Relaxed structures: I41/amd WB(001) on P63/mmc Zn(0001)

8 cells of WB(001) on 13 of Zn(0001), with [2-10] along [5-4-10]; the film is strained by +4.8% and −5.0% in the plane and +0.4% along its normal. The learned potential PET-MAD placed the film on the substrate, for up to three pairs of terminations. DFT then relaxed up to 6 Å on each side of the interface, with the rest of the substrate held and the rest of the film rigid, and the same atoms of each slab alone.

The interface (48 B, 48 W and 65 Zn atoms), relaxed in r2SCAN+rVV10:
161
Lattice="-1.3139 6.8271 0 -10.511 -4.5514 0 0 0 35.84" pbc="T T F"
Zn -9.205 -3.793 6.782
Zn -10.519 -1.517 6.782
Zn -7.891 -1.517 6.782
Zn -5.263 -1.517 6.782
Zn -9.205 0.759 6.782
Zn -6.577 0.759 6.782
Zn -3.95 0.759 6.782
Zn -1.322 0.759 6.782
Zn -7.891 3.034 6.782
Zn -5.263 3.034 6.782
Zn -2.636 3.034 6.782
Zn -3.95 5.31 6.782
Zn -1.322 5.31 6.782
Zn -10.516 -3.035 9.159
Zn -7.888 -3.035 9.159
Zn -9.202 -0.759 9.159
Zn -6.574 -0.759 9.159
Zn -3.947 -0.759 9.159
Zn -10.516 1.516 9.159
Zn -7.888 1.516 9.159
Zn -5.261 1.516 9.159
Zn -2.633 1.516 9.159
Zn -6.574 3.792 9.159
Zn -3.947 3.792 9.159
Zn -1.319 3.792 9.159
Zn -2.633 6.068 9.159
Zn -9.197 -3.793 11.456
Zn -10.511 -1.517 11.456
Zn -7.883 -1.517 11.456
Zn -5.256 -1.517 11.456
Zn -9.197 0.759 11.456
Zn -6.569 0.759 11.456
Zn -3.942 0.759 11.456
Zn -1.314 0.759 11.456
Zn -7.883 3.034 11.456
Zn -5.255 3.034 11.456
Zn -2.628 3.034 11.456
Zn -3.942 5.31 11.456
Zn -1.314 5.31 11.456
Zn -5.246 1.521 13.65
Zn -10.536 -3.027 13.712
Zn -7.912 -3.029 13.724
Zn -9.185 -0.766 13.675
Zn -6.577 -0.776 13.695
Zn -3.981 -0.747 13.716
Zn -10.498 1.478 13.741
Zn -7.884 1.513 13.679
Zn -2.622 1.494 13.685
Zn -6.561 3.765 13.749
Zn -3.931 3.763 13.71
Zn -1.314 3.8 13.656
Zn -2.631 6.061 13.733
Zn -6.521 0.794 15.849
Zn -9.141 -3.82 15.885
Zn -10.516 -1.426 15.904
Zn -2.556 3.013 15.899
Zn -7.891 3.103 15.93
Zn -3.931 5.331 15.852
Zn -5.166 -1.554 15.964
Zn -7.849 -1.487 16.002
Zn -9.111 0.742 15.991
Zn -3.944 0.817 15.966
Zn -1.242 0.759 16.005
Zn -5.203 3.054 16.028
Zn -1.312 5.378 16.01
B -8.306 -2.958 17.85
B -2.891 5.858 17.836
B -4.515 -0.392 17.874
B -7.447 0.188 17.869
B -10.42 0.75 17.899
B -0.721 2.173 17.878
B -3.673 2.748 17.886
B -6.66 3.302 17.878
W -10.184 -4.229 18.328
W -6.405 -1.673 18.345
W -9.346 -1.099 18.323
W -2.619 0.893 18.344
W -5.571 1.453 18.31
W -8.534 2.033 18.327
W -1.795 4.012 18.317
W -4.761 4.599 18.32
W -8.296 -2.958 20.197
W -4.514 -0.394 20.201
W -7.46 0.189 20.197
W -10.423 0.749 20.204
W -0.729 2.175 20.201
W -3.684 2.751 20.2
W -6.649 3.301 20.201
W -2.876 5.856 20.191
B -10.184 -4.235 20.867
B -6.404 -1.674 20.866
B -9.351 -1.098 20.866
B -2.622 0.89 20.863
B -5.573 1.461 20.867
B -8.535 2.028 20.871
B -1.797 4.019 20.871
B -4.762 4.586 20.87
B -9.767 -2.666 21.921
B -3.033 -0.676 21.916
B -5.99 -0.106 21.92
B -8.944 0.463 21.921
B -2.211 2.455 21.921
B -5.168 3.022 21.921
B -8.126 3.591 21.918
B -1.393 5.582 21.917
W -4.922 -1.955 22.634
W -7.877 -1.386 22.632
W -10.833 -0.816 22.636
W -1.147 0.603 22.631
W -4.1 1.173 22.633
W -7.057 1.742 22.637
W -10.014 2.311 22.636
W -3.279 4.305 22.636
W -9.767 -2.667 24.395
W -3.033 -0.675 24.395
W -5.99 -0.106 24.395
W -8.946 0.463 24.395
W -2.212 2.454 24.395
W -5.168 3.023 24.395
W -8.125 3.592 24.395
W -1.391 5.583 24.395
B -4.922 -1.956 25.109
B -7.878 -1.387 25.109
B -10.834 -0.818 25.109
B -1.144 0.605 25.109
B -4.101 1.173 25.109
B -7.057 1.742 25.109
B -10.013 2.311 25.109
B -3.279 4.303 25.109
B -10.178 -4.232 26.178
B -6.401 -1.672 26.178
B -9.357 -1.103 26.178
B -2.623 0.889 26.178
B -5.579 1.457 26.178
B -8.536 2.026 26.178
B -1.802 4.018 26.178
B -4.758 4.587 26.178
W -8.288 -2.952 26.818
W -4.511 -0.392 26.818
W -7.467 0.177 26.818
W -10.423 0.746 26.818
W -0.733 2.168 26.818
W -3.689 2.737 26.818
W -6.646 3.306 26.818
W -2.868 5.866 26.818
W -10.177 -4.234 28.649
W -6.399 -1.674 28.649
W -9.355 -1.105 28.649
W -2.622 0.886 28.649
W -5.578 1.455 28.649
W -8.534 2.024 28.649
W -1.801 4.015 28.649
W -4.757 4.584 28.649
B -8.288 -2.954 29.136
B -4.511 -0.394 29.136
B -7.467 0.175 29.136
B -10.423 0.744 29.136
B -0.734 2.166 29.136
B -3.69 2.735 29.136
B -6.646 3.304 29.136
B -2.869 5.864 29.136

The strained slab of I41/amd WB(001) alone (48 B and 48 W atoms), relaxed in r2SCAN+rVV10:
96
Lattice="-1.3139 6.8271 0 -10.511 -4.5514 0 0 0 25.6" pbc="T T F"
B -8.297 -2.957 7.184
B -4.52 -0.397 7.184
B -7.476 0.172 7.184
B -10.432 0.74 7.184
B -0.742 2.163 7.184
B -3.698 2.732 7.184
B -6.655 3.301 7.183
B -2.877 5.861 7.184
W -10.186 -4.238 7.653
W -6.408 -1.677 7.654
W -9.364 -1.109 7.653
W -2.631 0.883 7.653
W -5.587 1.452 7.653
W -8.543 2.021 7.653
W -1.81 4.012 7.653
W -4.766 4.581 7.654
W -8.298 -2.958 9.477
W -4.519 -0.396 9.477
W -7.475 0.173 9.478
W -10.431 0.742 9.477
W -0.743 2.162 9.477
W -3.699 2.731 9.477
W -6.655 3.3 9.477
W -2.877 5.862 9.477
B -10.186 -4.237 10.133
B -6.408 -1.677 10.131
B -9.365 -1.108 10.131
B -2.631 0.883 10.133
B -5.587 1.452 10.133
B -8.543 2.021 10.133
B -1.81 4.012 10.13
B -4.766 4.581 10.13
B -9.775 -2.673 11.211
B -3.041 -0.682 11.211
B -5.998 -0.113 11.212
B -8.954 0.456 11.212
B -2.22 2.448 11.211
B -5.176 3.017 11.211
B -8.133 3.586 11.211
B -1.399 5.577 11.211
W -4.93 -1.962 11.903
W -7.887 -1.393 11.903
W -10.843 -0.824 11.903
W -1.153 0.598 11.904
W -4.109 1.167 11.904
W -7.065 1.737 11.904
W -10.022 2.306 11.904
W -3.288 4.297 11.903
W -9.775 -2.673 13.687
W -3.042 -0.681 13.687
W -5.998 -0.113 13.687
W -8.954 0.456 13.687
W -2.22 2.448 13.687
W -5.177 3.017 13.687
W -8.133 3.586 13.687
W -1.399 5.577 13.687
B -4.93 -1.962 14.401
B -7.886 -1.393 14.401
B -10.842 -0.824 14.401
B -1.153 0.598 14.401
B -4.109 1.167 14.401
B -7.065 1.736 14.401
B -10.021 2.305 14.401
B -3.288 4.296 14.401
B -10.186 -4.238 15.47
B -6.409 -1.678 15.47
B -9.365 -1.109 15.47
B -2.632 0.882 15.47
B -5.588 1.451 15.47
B -8.544 2.02 15.47
B -1.81 4.011 15.47
B -4.767 4.58 15.47
W -8.296 -2.958 16.11
W -4.519 -0.398 16.11
W -7.475 0.171 16.11
W -10.431 0.74 16.11
W -0.742 2.162 16.11
W -3.698 2.731 16.11
W -6.654 3.3 16.11
W -2.877 5.86 16.11
W -10.185 -4.24 17.941
W -6.408 -1.68 17.941
W -9.364 -1.111 17.941
W -2.63 0.88 17.941
W -5.586 1.449 17.941
W -8.543 2.018 17.941
W -1.809 4.009 17.941
W -4.765 4.578 17.941
B -8.297 -2.96 18.428
B -4.519 -0.4 18.428
B -7.476 0.169 18.428
B -10.432 0.738 18.428
B -0.742 2.16 18.428
B -3.698 2.729 18.428
B -6.654 3.298 18.428
B -2.877 5.858 18.428
